Relaxed structures from a DFT study of CCHCHCHC adsorbed on Si/Ti-terminated C54-TiSi2(131) (axes a < b < c)

They can include metastable forms and reference structures, such as a clean host or a free molecule. Learned potentials proposed many of the starting structures, and made any amorphous part.

A slab (C5H3Si48Ti24), relaxed in rev-vdW-DF2 with the first 36 atoms held:
80
Lattice="11.2998 0 0 -0.3276 9.7828 0 0 0 25" pbc="T T F"
Ti 2.534 0.134 6.02
Si -0.004 1.211 6
Si 8.731 2.317 6.04
Ti 6.192 3.394 6.02
Si 3.653 4.472 6
Si 1.088 5.578 6.04
Ti 9.849 6.655 6.02
Si 7.311 7.733 6
Si 4.746 8.839 6.04
Si 6.667 0.95 6.575
Si 4.103 2.057 6.615
Ti 1.564 3.134 6.596
Si 10.325 4.211 6.575
Si 7.76 5.317 6.615
Ti 5.221 6.395 6.596
Si 2.682 7.472 6.575
Si 0.117 8.578 6.615
Ti 8.879 9.656 6.596
Si 4.083 0.167 8.302
Si 1.518 1.274 8.342
Ti 10.279 2.351 8.322
Si 7.74 3.428 8.302
Si 5.175 4.535 8.342
Ti 2.636 5.612 8.322
Si 0.098 6.689 8.302
Si 8.832 7.796 8.342
Ti 6.294 8.873 8.322
Si 8.189 1.013 8.918
Ti 5.651 2.09 8.898
Si 3.112 3.168 8.878
Si 0.547 4.274 8.918
Ti 9.308 5.351 8.898
Si 6.769 6.428 8.878
Si 4.204 7.535 8.918
Ti 1.666 8.612 8.898
Si 10.427 9.69 8.878
Si 4.13 5.637 10.525
Si 0.544 2.386 10.607
Si 9.293 3.478 10.585
Si 7.828 8.91 10.648
Si 5.598 0.248 10.716
Ti 3.059 1.328 10.679
Ti 6.703 4.549 10.663
Si 1.587 6.8 10.699
Ti 10.368 7.851 10.659
Ti 9.74 1.073 11.206
Si 7.228 2.101 11.233
Si 10.876 5.416 11.174
Si 8.274 6.513 11.212
Si 3.234 8.674 11.189
Si 4.621 3.209 11.301
Ti 2.061 4.324 11.258
Ti 5.728 7.535 11.289
Si 0.642 9.775 11.259
Si 5.26 5.467 12.724
Ti 10.814 3.521 12.831
Si 8.374 4.454 12.77
Si 2.03 2.441 12.95
Ti 3.076 6.811 12.892
Si 9.522 9.077 12.883
Ti 7.212 0.181 12.988
Si 0.631 7.843 13.015
Si 4.712 1.333 13.078
Ti 2.551 0.005 13.437
Si 7.082 7.146 13.398
Si 8.759 2.12 13.533
Ti 6.288 3.316 13.481
Si 0.953 5.457 13.514
Si 4.646 8.705 13.529
Si -0.019 1.13 13.557
Ti 9.68 6.515 13.576
Si 3.361 4.358 13.747
C 8.334 8.314 14.105
C 7.622 5.509 14.22
C 9.043 7.997 15.332
C 8.485 5.541 15.369
H 8.789 4.593 15.828
H 9.672 8.768 15.79
C 9.09 6.712 15.903
H 9.752 6.578 16.762

A slab (C5H3Si48Ti24), relaxed in rev-vdW-DF2 with the first 36 atoms held:
80
Lattice="11.2998 0 0 -0.3276 9.7828 0 0 0 25" pbc="T T F"
Ti 2.534 0.134 6.02
Si -0.004 1.211 6
Si 8.731 2.317 6.04
Ti 6.192 3.394 6.02
Si 3.653 4.472 6
Si 1.088 5.578 6.04
Ti 9.849 6.655 6.02
Si 7.311 7.733 6
Si 4.746 8.839 6.04
Si 6.667 0.95 6.575
Si 4.103 2.057 6.615
Ti 1.564 3.134 6.596
Si 10.325 4.211 6.575
Si 7.76 5.317 6.615
Ti 5.221 6.395 6.596
Si 2.682 7.472 6.575
Si 0.117 8.578 6.615
Ti 8.879 9.656 6.596
Si 4.083 0.167 8.302
Si 1.518 1.274 8.342
Ti 10.279 2.351 8.322
Si 7.74 3.428 8.302
Si 5.175 4.535 8.342
Ti 2.636 5.612 8.322
Si 0.098 6.689 8.302
Si 8.832 7.796 8.342
Ti 6.294 8.873 8.322
Si 8.189 1.013 8.918
Ti 5.651 2.09 8.898
Si 3.112 3.168 8.878
Si 0.547 4.274 8.918
Ti 9.308 5.351 8.898
Si 6.769 6.428 8.878
Si 4.204 7.535 8.918
Ti 1.666 8.612 8.898
Si 10.427 9.69 8.878
Ti 3.066 1.308 10.648
Si 0.512 2.424 10.576
Si 4.159 5.643 10.649
Si 1.645 6.719 10.623
Ti 10.337 7.837 10.631
Si 7.83 8.911 10.622
Si 5.599 0.249 10.683
Si 9.224 3.514 10.681
Ti 6.687 4.589 10.69
Si 0.92 0.102 11.204
Ti 9.72 1.039 11.221
Si 7.21 2.142 11.201
Si 10.859 5.393 11.212
Ti 5.754 7.564 11.226
Si 3.241 8.653 11.187
Si 4.589 3.252 11.312
Ti 2.068 4.303 11.321
Si 8.254 6.524 11.304
Si 0.661 7.929 12.508
Ti 7.137 0.245 12.885
Si 4.656 1.256 12.942
Si 2.041 2.344 12.934
Ti 10.808 3.476 12.9
Si 8.298 4.575 12.903
Si 5.607 5.742 13.025
Ti 3.085 6.811 12.955
Si 9.301 8.957 12.979
Ti 2.226 9.701 13.43
Si -0.013 0.964 13.509
Si 8.7 2.122 13.514
Ti 6.204 3.252 13.466
Si 4.768 8.586 13.548
Si 3.686 4.257 13.601
Ti 10.027 6.47 13.595
Si 7.288 7.551 13.551
Si 1.295 5.154 13.725
C 0.986 7.024 14.098
C 11.013 4.554 14.566
C 0.175 7.434 15.237
H 0.156 8.495 15.507
C 10.342 5.25 15.592
C 10.603 6.597 15.948
H 9.498 4.754 16.087
H 9.985 7.06 16.722

A slab (C5H3Si48Ti24), relaxed in rev-vdW-DF2 with the first 36 atoms held:
80
Lattice="11.2998 0 0 -0.3276 9.7828 0 0 0 25" pbc="T T F"
Ti 2.534 0.134 6.02
Si -0.004 1.211 6
Si 8.731 2.317 6.04
Ti 6.192 3.394 6.02
Si 3.653 4.472 6
Si 1.088 5.578 6.04
Ti 9.849 6.655 6.02
Si 7.311 7.733 6
Si 4.746 8.839 6.04
Si 6.667 0.95 6.575
Si 4.103 2.057 6.615
Ti 1.564 3.134 6.596
Si 10.325 4.211 6.575
Si 7.76 5.317 6.615
Ti 5.221 6.395 6.596
Si 2.682 7.472 6.575
Si 0.117 8.578 6.615
Ti 8.879 9.656 6.596
Si 4.083 0.167 8.302
Si 1.518 1.274 8.342
Ti 10.279 2.351 8.322
Si 7.74 3.428 8.302
Si 5.175 4.535 8.342
Ti 2.636 5.612 8.322
Si 0.098 6.689 8.302
Si 8.832 7.796 8.342
Ti 6.294 8.873 8.322
Si 8.189 1.013 8.918
Ti 5.651 2.09 8.898
Si 3.112 3.168 8.878
Si 0.547 4.274 8.918
Ti 9.308 5.351 8.898
Si 6.769 6.428 8.878
Si 4.204 7.535 8.918
Ti 1.666 8.612 8.898
Si 10.427 9.69 8.878
Si 5.64 0.192 10.65
Ti 3.026 1.324 10.64
Si 0.517 2.393 10.618
Si 4.138 5.708 10.587
Si 9.261 3.5 10.675
Ti 6.713 4.571 10.666
Si 1.586 6.795 10.684
Ti 10.362 7.856 10.681
Si 7.834 8.904 10.671
Ti 9.75 1.029 11.205
Si 7.229 2.115 11.205
Si 4.553 3.374 11.177
Ti 2.074 4.325 11.211
Si 10.88 5.407 11.172
Si 8.284 6.5 11.204
Si 3.236 8.658 11.18
Si 0.951 0.009 11.299
Ti 5.745 7.544 11.282
Si 4.601 1.431 12.526
Ti 10.797 3.535 12.872
Si 5.565 5.635 12.898
Ti 3.124 6.777 12.866
Si 0.711 7.832 12.926
Si 1.973 2.483 12.977
Si 8.317 4.565 12.959
Si 9.39 8.98 12.992
Ti 6.924 0.434 13.246
Si 8.792 2.131 13.435
Ti 6.186 3.241 13.438
Ti 9.874 6.528 13.42
Ti 2.678 0.034 13.454
Si 0 1.077 13.542
Si 3.587 4.305 13.541
Si 1.071 5.389 13.517
Si 7.376 7.209 13.569
Si 4.685 8.36 13.98
C 4.688 0.455 14.168
C 6.414 8.364 14.65
C 5.579 1.307 14.954
H 5.192 2.327 15.221
C 7.009 9.387 15.43
C 6.751 0.874 15.625
H 8.02 9.244 15.829
H 7.296 1.609 16.223

A slab (C5H3Si48Ti24), relaxed in rev-vdW-DF2 with the first 36 atoms held:
80
Lattice="11.2998 0 0 -0.3276 9.7828 0 0 0 25" pbc="T T F"
Ti 2.534 0.134 6.02
Si -0.004 1.211 6
Si 8.731 2.317 6.04
Ti 6.192 3.394 6.02
Si 3.653 4.472 6
Si 1.088 5.578 6.04
Ti 9.849 6.655 6.02
Si 7.311 7.733 6
Si 4.746 8.839 6.04
Si 6.667 0.95 6.575
Si 4.103 2.057 6.615
Ti 1.564 3.134 6.596
Si 10.325 4.211 6.575
Si 7.76 5.317 6.615
Ti 5.221 6.395 6.596
Si 2.682 7.472 6.575
Si 0.117 8.578 6.615
Ti 8.879 9.656 6.596
Si 4.083 0.167 8.302
Si 1.518 1.274 8.342
Ti 10.279 2.351 8.322
Si 7.74 3.428 8.302
Si 5.175 4.535 8.342
Ti 2.636 5.612 8.322
Si 0.098 6.689 8.302
Si 8.832 7.796 8.342
Ti 6.294 8.873 8.322
Si 8.189 1.013 8.918
Ti 5.651 2.09 8.898
Si 3.112 3.168 8.878
Si 0.547 4.274 8.918
Ti 9.308 5.351 8.898
Si 6.769 6.428 8.878
Si 4.204 7.535 8.918
Ti 1.666 8.612 8.898
Si 10.427 9.69 8.878
Si 0.518 2.394 10.619
Si 4.171 5.62 10.58
Si 1.636 6.72 10.573
Ti 10.363 7.822 10.637
Si 7.817 8.905 10.642
Si 5.594 0.275 10.71
Ti 3.067 1.328 10.66
Si 9.252 3.537 10.721
Ti 6.708 4.588 10.67
Si 3.237 8.664 11.14
Si 0.961 0.004 11.203
Si 7.221 2.149 11.188
Si 10.879 5.393 11.233
Ti 5.707 7.563 11.197
Ti 9.73 1.064 11.25
Si 4.61 3.248 11.288
Ti 2.082 4.297 11.263
Si 8.283 6.498 11.293
Si 0.779 7.738 12.706
Ti 3.161 6.761 12.817
Ti 7.161 0.289 12.924
Ti 10.825 3.528 12.942
Si 5.611 5.606 12.91
Si 9.464 9.01 12.891
Si 4.655 1.286 12.989
Si 2.075 2.421 12.966
Si 8.356 4.649 13.11
Ti 2.105 9.711 13.391
Si 0.018 1.058 13.509
Si 8.693 2.224 13.491
Ti 6.225 3.231 13.46
Si 3.6 4.325 13.567
Si 1.115 5.407 13.601
Si 6.615 7.583 13.583
Si 4.566 8.737 13.588
Ti 9.964 6.689 13.658
C 8.28 8.213 14.125
C -0.067 8.899 14.099
C -0.145 8.078 15.292
C 8.671 7.691 15.407
H 0.798 7.774 15.762
C 9.981 7.588 15.905
H 7.896 7.2 16.008
H 10.114 6.989 16.81

A slab (C5H3Si48Ti24), relaxed in rev-vdW-DF2 with the first 36 atoms held:
80
Lattice="11.2998 0 0 -0.3276 9.7828 0 0 0 25" pbc="T T F"
Ti 2.534 0.134 6.02
Si -0.004 1.211 6
Si 8.731 2.317 6.04
Ti 6.192 3.394 6.02
Si 3.653 4.472 6
Si 1.088 5.578 6.04
Ti 9.849 6.655 6.02
Si 7.311 7.733 6
Si 4.746 8.839 6.04
Si 6.667 0.95 6.575
Si 4.103 2.057 6.615
Ti 1.564 3.134 6.596
Si 10.325 4.211 6.575
Si 7.76 5.317 6.615
Ti 5.221 6.395 6.596
Si 2.682 7.472 6.575
Si 0.117 8.578 6.615
Ti 8.879 9.656 6.596
Si 4.083 0.167 8.302
Si 1.518 1.274 8.342
Ti 10.279 2.351 8.322
Si 7.74 3.428 8.302
Si 5.175 4.535 8.342
Ti 2.636 5.612 8.322
Si 0.098 6.689 8.302
Si 8.832 7.796 8.342
Ti 6.294 8.873 8.322
Si 8.189 1.013 8.918
Ti 5.651 2.09 8.898
Si 3.112 3.168 8.878
Si 0.547 4.274 8.918
Ti 9.308 5.351 8.898
Si 6.769 6.428 8.878
Si 4.204 7.535 8.918
Ti 1.666 8.612 8.898
Si 10.427 9.69 8.878
Si 0.515 2.377 10.626
Si 4.164 5.651 10.576
Ti 10.395 7.831 10.644
Si 7.826 8.935 10.618
Si 5.577 0.274 10.689
Ti 3.035 1.331 10.69
Si 9.299 3.495 10.657
Ti 6.717 4.594 10.696
Si 1.623 6.767 10.69
Si 8.321 6.541 11.122
Ti 9.729 1.033 11.239
Si 7.248 2.17 11.204
Ti 2.113 4.283 11.171
Si 10.885 5.377 11.213
Ti 5.737 7.562 11.216
Si 3.235 8.675 11.191
Si 4.619 3.256 11.271
Si 0.606 9.777 11.286
Si 5.44 5.625 12.818
Ti 7.112 0.31 12.862
Si 8.005 4.915 12.926
Ti 3.146 6.788 12.904
Si 0.692 7.802 12.924
Si 4.666 1.312 12.95
Si 1.903 2.463 12.967
Ti 10.74 3.551 12.962
Si 9.266 8.913 12.974
Si 1.192 5.302 13.443
Si 7.017 7.746 13.427
Ti 2.514 0.014 13.452
Ti 6.251 3.232 13.479
Si 11.224 0.992 13.576
Si 3.576 4.228 13.564
Ti 9.938 6.421 13.555
Si 4.66 8.719 13.559
Si 8.881 1.795 13.729
C 8.76 3.63 14.083
C 7.787 6.313 14.252
C 9.651 4.212 15.067
C 8.547 6.411 15.443
H 10.411 3.538 15.504
C 9.547 5.467 15.734
H 8.446 7.292 16.086
H 10.245 5.658 16.552
